Relaxed surfaces of RaCaF4 (Cmc21)

Miller indices refer to the conventional cell with roughly a = 4.4 Å, b = 16.2 Å, c = 6.1 Å. A slab's termination, or an adsorbate's site, needn't be the most stable one. Unless it was free, the lattice is the bulk crystal's, which may come from another functional.

A (010) slab (4 Ca, 16 F and 4 Ra atoms), relaxed in r2SCAN+rVV10:
24
Lattice="4.4402 0 0 0 6.0732 0 0 0 30.3624" pbc="T T F"
F 0 1.406 8.027
F 0 4.627 8.645
Ra 2.22 0.037 8.848
F 2.22 2.656 9.815
Ca 0 2.78 9.782
F 0 0.674 10.637
F 0 3.589 11.866
F 2.22 5.649 12.513
Ca 0 5.735 12.58
Ra 2.22 2.958 13.765
F 0 1.328 14.038
F 0 4.459 14.43
F 2.22 1.422 15.932
F 2.22 4.365 16.325
Ra 0 5.995 16.597
F 0 2.612 17.849
Ca 2.22 2.699 17.782
F 2.22 0.553 18.497
F 2.22 3.711 19.725
F 0 5.693 20.547
Ca 2.22 5.817 20.58
Ra 0 3.074 21.514
F 2.22 1.591 21.718
F 2.22 4.442 22.335

A (041) slab (8 Ca, 32 F and 8 Ra atoms), relaxed in r2SCAN+rVV10 with the first 19 atoms held:
48
Lattice="4.4402 0 0 -2.2201 14.5405 0 0 0 28.747" pbc="T T F"
Ca 0 12.506 11.938
Ra 2.22 5.484 12.065
F 2.22 8.377 12.527
Ca 0 8.485 12.523
Ra 0 1.43 12.701
F 2.22 3.018 13.018
F 0 6.403 13.398
F 0 12.108 14.11
F 2.22 0.856 14.637
F 0 9.078 14.662
F 2.22 5.238 14.975
F 0 2.999 15.175
Ca 2.22 3.039 15.276
Ra 2.22 10.557 15.403
F 2.22 13.45 15.865
Ca 0 13.559 15.862
Ra 0 6.503 16.04
F 2.22 8.091 16.357
F 0 11.477 16.736
F 0 5.528 8.119
F 2.22 13.47 8.068
F 0 9.765 8.176
Ca 0 7.623 8.717
Ra 2.22 0.239 8.792
F 2.22 3.146 8.78
F 2.22 8.021 8.953
Ca 0 3.605 9.092
Ra 2.22 10.887 9.29
F 0 12.414 9.697
F 0 1.476 9.769
F 0 6.978 10.801
F 0 3.981 11.228
F 0 10.319 11.273
F 2.22 0.192 11.559
F 2.22 12.606 11.716
F 2.22 2.6 17.412
F 2.22 10.386 17.965
F 0 14.138 17.995
F 2.22 5.943 18.184
F 0 8.183 18.402
Ca 2.22 8.259 18.661
Ra 0 0.816 18.947
F 0 3.797 19.179
Ca 2.22 3.927 19.151
Ra 0 11.281 19.407
F 2.22 12.904 19.843
F 2.221 1.942 20.13
F 2.22 9.563 20.407

A (021) slab (6 Ca, 24 F and 6 Ra atoms), relaxed in r2SCAN+rVV10 with the first 14 atoms held:
36
Lattice="4.4402 0 0 -2.2201 10.0386 0 0 0 29.8831" pbc="T T F"
F 0 6.536 12.252
F 0 2.734 12.796
Ca 2.22 2.738 12.904
F 2.22 4.912 13.351
F 0 8.638 14.334
F 2.22 1.64 14.82
Ra 0 5.751 14.776
Ra 2.22 9.786 15.524
F 2.22 7.144 15.604
F 2.22 4.566 16.411
F 0 2.322 16.922
Ca 2.22 2.426 16.955
F 2.22 0.171 17.087
F 0 6.408 17.631
F 2.22 1.909 8.324
F 2.22 9.908 8.721
Ca 0 9.868 8.922
F 0 5.13 9.486
Ra 0 2.589 9.76
F 0 8.026 10.022
Ra 2.22 6.21 10.702
F 2.22 3.57 10.837
F 2.22 0.781 11.065
F 2.22 8.743 12.098
Ca 0 8.792 12.191
Ca 2.22 6.385 17.857
F 2.22 8.663 17.877
F 2.22 1.855 19.14
F 2.22 4.632 19.34
Ra 0 9.132 19.492
F 2.22 7.3 20.081
Ra 0 2.845 20.313
F 0 0.273 20.578
Ca 2.22 5.555 21.365
F 0 5.543 21.559
F 2.22 3.425 21.845

A (061) slab (10 Ca, 40 F and 10 Ra atoms), relaxed in r2SCAN+rVV10 with the first 24 atoms held:
60
Lattice="4.4402 0 0 -2.2201 19.8958 0 0 0 28.8094" pbc="T T F"
F 2.22 2.299 12.34
Ca 0 2.406 12.318
Ra 0 19.266 12.37
F 0 13.95 12.84
F 0 9.573 13.242
F 0 6.243 13.275
F 2.22 11.776 13.413
F 0 0.5 13.53
Ca 0 11.833 13.506
Ra 2.22 15.376 13.678
F 0 16.995 13.724
F 0 3.349 14.327
Ra 2.22 4.932 14.81
F 2.22 7.861 14.78
Ca 0 7.967 14.758
F 0 19.511 15.28
F 0 11.805 15.714
F 0 15.135 15.682
F 2.22 17.338 15.853
Ca 0 17.394 15.946
F 0 6.062 15.97
Ra 0 1.042 16.117
F 2.22 2.661 16.164
F 0 8.911 16.767
F 0 2.893 7.948
F 2.22 15.069 8.605
Ca 0 0.829 8.744
F 2.22 18.614 8.657
F 0 5.76 8.827
Ra 2.22 4.124 8.907
F 2.22 1.341 9.004
F 2.22 12.105 9.534
Ra 0 13.82 9.808
Ca 2.22 16.824 9.915
F 0 16.83 10.322
F 0 8.499 10.557
F 0 0.7 10.929
F 0 4.028 10.886
Ca 0 6.345 10.947
Ra 2.22 10.029 10.979
F 2.22 6.052 11.091
F 2.22 14.897 11.215
F 0 11.508 11.328
F 2.22 17.723 12.085
Ra 2.22 10.585 17.084
Ca 0 13.502 17.192
F 2.22 13.516 17.405
F 0.001 17.69 18.152
Ca 2.222 3.17 18.296
F 0.002 3.158 18.383
F 2.221 5.339 18.43
F 0 11.546 18.351
F 2.226 0.993 18.538
Ra 0 6.98 18.458
F 2.221 8.361 18.762
F -0.002 14.838 18.967
Ra 2.22 16.157 19.328
Ca 0.005 19.085 19.81
F 2.225 19.002 19.863
F 0.006 17.158 20.815
